Relaxed structures from a DFT study of an interstitial N2 molecule in amorphous In-Ga-Zn oxide (In:Ga:Zn = 1:1:4)

They can include metastable forms and reference structures, such as a clean host or a free molecule. Learned potentials proposed many of the starting structures, and made any amorphous part.

A periodic cell (Ga12In12N2O84Zn48), relaxed in r2SCAN:
158
Lattice="12.4607 0 0 0 12.4607 0 0 0 12.4607" pbc="T T T"
O 1.993 2.365 0.029
Zn 3.821 3.172 0.024
O 10.715 6.441 0.022
Zn 11.297 8.275 0.032
O 11.319 11.321 0.007
Zn 5.87 12.111 0.041
Zn 2.324 0.492 0.14
O 7.556 7.759 0.104
Zn 9.425 10.451 0.124
O 2.519 10.014 0.151
O 7.865 11.633 0.311
Zn 1.222 5.65 0.398
Zn 6.947 2.757 0.534
Zn 7.731 5.804 0.526
In 2.402 8.05 0.514
O 11.462 1.522 0.594
O 3.222 4.947 0.676
O 4.146 0.118 0.783
Ga 4.522 6.164 1.077
O 0.558 7.454 1.199
In 0.174 3.044 1.28
O 5.498 9.927 1.423
Ga 11.809 12.418 1.435
O 8.508 1.935 1.504
O 5.273 2.941 1.463
Zn 3.749 10.818 1.478
O 10.111 9.247 1.588
O 1.165 12.032 1.57
O 10.596 3.973 1.659
O 6.117 5.765 1.788
Ga 10.566 5.854 1.765
Zn 8.434 8.305 1.789
Zn 8.095 0.16 2.094
O 8.846 6.378 2.063
O 3.562 7.341 2.204
Zn 4.69 1.229 2.295
O 1.005 4.671 2.338
Zn 2.827 3.951 2.418
Zn 5.139 8.494 2.729
O 3.047 2.061 2.889
O 6.212 0.251 3.101
In 9.326 3.018 3.114
Zn 0.502 7.712 3.145
O 11.285 12.03 3.117
Zn 5.759 3.917 3.221
O 7.143 8.659 3.207
O 3.103 10.491 3.227
Ga 1.339 11.041 3.187
Zn 7.316 6.205 3.266
Zn 6.715 10.661 3.294
O 11.326 6.451 3.438
O 0.208 9.627 3.37
O 0.165 2.398 3.498
In 10.565 10.091 3.49
O 8.617 11.254 3.459
O 7.656 4.185 3.586
O 4.006 4.77 3.679
Ga 1.806 1.72 4.146
In 12.368 4.647 4.18
Ga 3.473 6.487 4.167
Zn 11.529 0.961 4.401
O 1.667 6.806 4.397
O 4.961 7.515 4.399
O 1.419 12.394 4.544
O 9.563 1.472 4.582
O 10.392 4.048 4.729
Zn 5.874 1.175 4.84
Zn 3.948 11.006 4.848
O 8.103 6.704 4.964
Zn 10.106 7.059 4.992
O 5.841 10.29 5.062
Zn 8.633 12.294 5.127
O 5.616 3.045 5.165
Zn 8.544 4.829 5.272
In 6.613 8.294 5.344
O 10.546 8.943 5.278
Zn 3.807 3.775 5.552
O 2.236 2.642 5.668
O 4.388 0.255 5.802
O 3.438 5.709 6.11
O 0.441 4.853 6.225
O 2.663 10.488 6.234
O 7.151 0.547 6.322
O 11.93 1.323 6.269
Zn 1.584 6.431 6.343
In 10.125 2.56 6.406
Ga 1.42 11.858 6.357
Zn 5.87 11.558 6.571
O 12.351 10.989 6.702
O 9.363 11.418 6.734
O 8.456 3.721 6.789
Zn 12.148 9.112 6.751
O 10.04 6.341 6.873
Zn 9.387 9.517 6.855
O 7.745 8.477 7.112
In 0.841 2.731 7.246
In 6.472 3.384 7.15
O 6.363 5.527 7.16
Ga 4.696 6.208 7.349
O 4.9 8.021 7.258
Zn 3.803 1.185 7.435
Zn 8.07 6.411 7.496
O 1.269 8.012 7.496
Zn 11.05 12.19 7.542
O 4.356 3.142 7.625
Zn 11.502 5.264 7.571
In 3.25 9.209 7.647
O 1.871 0.627 7.712
Zn 8.264 0.153 7.948
O 11.388 3.404 7.98
O 9.792 1.313 8.146
O 5.19 10.547 8.085
O 10.764 8.947 8.201
Zn 6.321 8.912 8.372
Zn 10.246 7.202 8.745
O 1.781 3.477 9.008
O 3.806 5.798 8.951
O 4.945 0.781 9.076
Ga 3.522 3.955 9.082
O 6.996 3.137 9.217
O 11.892 6.279 9.333
Zn 0.896 0.16 9.364
O 11.576 11.695 9.449
Ga 10.611 2.393 9.466
O 8.656 6.335 9.471
Ga 5.707 11.614 9.492
O 7.515 11.851 9.522
In 0.911 7.742 9.66
O 2.921 8.895 9.673
Zn 10.967 9.947 9.882
O 12.291 1.714 10.067
Ga 5.722 2.142 10.083
Zn 8.301 4.375 10.091
O 6.62 8.545 10.145
N 6.115 5.702 10.245
Zn 3.662 7.066 10.383
O 10.142 3.881 10.473
O 4.303 3.22 10.605
Zn 8.365 7.863 10.718
Zn 1.09 3.017 10.784
Zn 3.186 10.505 10.795
O 1.846 11.934 10.92
O 9.639 1.42 10.976
Zn 11.31 5.329 10.99
O 0.001 9.063 11.005
Zn 8.135 0.326 11.103
Zn 11.239 0.342 11.136
O 5.103 10.87 11.086
O 9.731 9.173 11.158
N 5.814 5.422 11.263
O 1.914 6.79 11.256
O 6.454 1.36 11.603
Zn 0.687 10.633 11.944
O 0.212 4.299 11.956
In 5.946 9.015 12.017
O 8.008 4.135 12.117
O 4.425 7.508 12.14
Zn 9.711 2.878 12.393

A periodic cell (Ga12In12N2O84Zn48), relaxed in HSE06:
158
Lattice="12.4607 0 0 0 12.4607 0 0 0 12.4607" pbc="T T T"
O 1.991 2.36 0.039
Zn 3.812 3.18 0.02
O 10.753 6.435 0.043
Zn 11.273 8.281 0.015
O 11.325 11.334 0.007
Zn 5.864 12.103 0.028
Zn 2.325 0.486 0.147
O 7.551 7.766 0.093
O 2.516 9.998 0.149
Zn 9.431 10.466 0.126
O 7.871 11.65 0.313
Zn 1.21 5.654 0.41
Zn 6.942 2.761 0.533
Zn 7.735 5.812 0.525
In 2.423 8.042 0.51
O 11.466 1.529 0.614
O 3.216 4.946 0.688
O 4.145 0.1 0.789
Ga 4.521 6.155 1.075
O 0.6 7.447 1.209
In 0.172 3.047 1.28
O 5.493 9.901 1.389
Ga 11.815 12.42 1.436
O 8.505 1.949 1.514
O 5.268 2.94 1.466
Zn 3.754 10.795 1.478
O 10.105 9.258 1.59
O 1.162 12.026 1.57
O 10.598 3.975 1.689
O 6.122 5.777 1.769
Ga 10.574 5.853 1.78
Zn 8.434 8.302 1.776
Zn 8.085 0.169 2.093
O 8.854 6.383 2.058
O 3.594 7.352 2.192
Zn 4.679 1.224 2.285
Zn 2.821 3.953 2.433
O 0.993 4.652 2.361
Zn 5.197 8.464 2.705
O 3.05 2.065 2.914
O 6.209 0.26 3.109
In 9.313 3.019 3.12
Zn 0.526 7.715 3.148
O 11.29 12.026 3.113
Zn 5.747 3.9 3.233
O 7.17 8.697 3.206
O 3.092 10.51 3.226
Ga 1.331 11.045 3.188
Zn 7.328 6.178 3.261
Zn 6.729 10.686 3.325
O 11.342 6.437 3.447
O 0.201 9.635 3.364
O 0.165 2.391 3.505
In 10.569 10.095 3.48
O 8.632 11.269 3.463
O 7.646 4.177 3.587
O 4.006 4.775 3.679
Ga 1.803 1.717 4.157
In 12.33 4.606 4.173
Ga 3.511 6.498 4.169
Zn 11.522 0.963 4.399
O 1.741 6.907 4.41
O 5.049 7.451 4.372
O 9.565 1.481 4.583
O 1.415 12.393 4.552
O 10.374 4.038 4.733
Zn 5.874 1.168 4.868
Zn 3.932 10.992 4.855
O 8.118 6.701 4.953
Zn 10.114 7.064 4.996
O 5.824 10.267 5.057
Zn 8.647 12.297 5.134
O 5.612 3.041 5.181
Zn 8.534 4.824 5.277
In 6.65 8.298 5.314
O 10.537 8.953 5.263
Zn 3.8 3.772 5.553
O 2.22 2.647 5.675
O 4.382 0.244 5.809
O 3.449 5.706 6.106
O 0.433 4.874 6.187
O 7.149 0.505 6.315
O 11.92 1.328 6.272
Zn 1.594 6.438 6.312
O 2.663 10.488 6.259
In 10.117 2.557 6.409
Ga 1.423 11.857 6.361
Zn 5.854 11.534 6.564
O 12.363 10.99 6.718
O 9.373 11.421 6.742
O 8.435 3.692 6.773
Zn 12.148 9.12 6.764
Zn 9.391 9.52 6.85
O 10.039 6.334 6.875
O 7.731 8.487 7.093
In 0.836 2.717 7.247
In 6.459 3.412 7.16
O 6.362 5.54 7.169
Ga 4.691 6.209 7.35
O 4.862 8.019 7.274
Zn 3.804 1.173 7.445
Zn 8.067 6.434 7.507
O 1.262 8.003 7.511
Zn 11.052 12.194 7.543
O 4.359 3.135 7.632
Zn 11.516 5.26 7.559
O 1.863 0.625 7.714
In 3.223 9.194 7.653
Zn 8.268 0.158 7.944
O 11.395 3.4 7.964
O 9.789 1.329 8.148
O 5.186 10.548 8.094
O 10.756 8.946 8.199
Zn 6.299 8.909 8.355
Zn 10.261 7.19 8.736
O 3.803 5.784 8.946
O 1.779 3.462 9.001
O 4.942 0.776 9.084
Ga 3.515 3.948 9.076
O 6.978 3.148 9.216
O 11.899 6.278 9.334
Zn 0.895 0.156 9.373
Ga 10.617 2.396 9.462
O 8.657 6.354 9.472
Ga 5.711 11.612 9.492
O 11.573 11.7 9.452
O 7.509 11.872 9.52
In 0.904 7.739 9.667
O 2.903 8.896 9.67
Zn 10.969 9.948 9.875
O 12.288 1.716 10.066
Ga 5.713 2.143 10.078
Zn 8.302 4.373 10.097
O 6.624 8.581 10.135
N 6.105 5.732 10.229
Zn 3.641 7.058 10.371
O 10.144 3.883 10.459
O 4.295 3.219 10.599
Zn 8.356 7.889 10.708
Zn 1.088 3.012 10.787
Zn 3.186 10.501 10.801
O 1.844 11.927 10.925
O 9.641 1.425 10.979
Zn 11.314 5.322 10.994
O 12.457 9.059 10.997
Zn 8.124 0.346 11.103
Zn 11.236 0.349 11.134
O 5.103 10.867 11.079
N 5.804 5.412 11.226
O 9.734 9.183 11.162
O 1.906 6.799 11.256
O 6.441 1.366 11.6
Zn 0.688 10.625 11.943
O 0.217 4.295 11.966
In 5.932 8.996 12
O 8.01 4.138 12.117
O 4.425 7.487 12.125
Zn 9.702 2.871 12.399
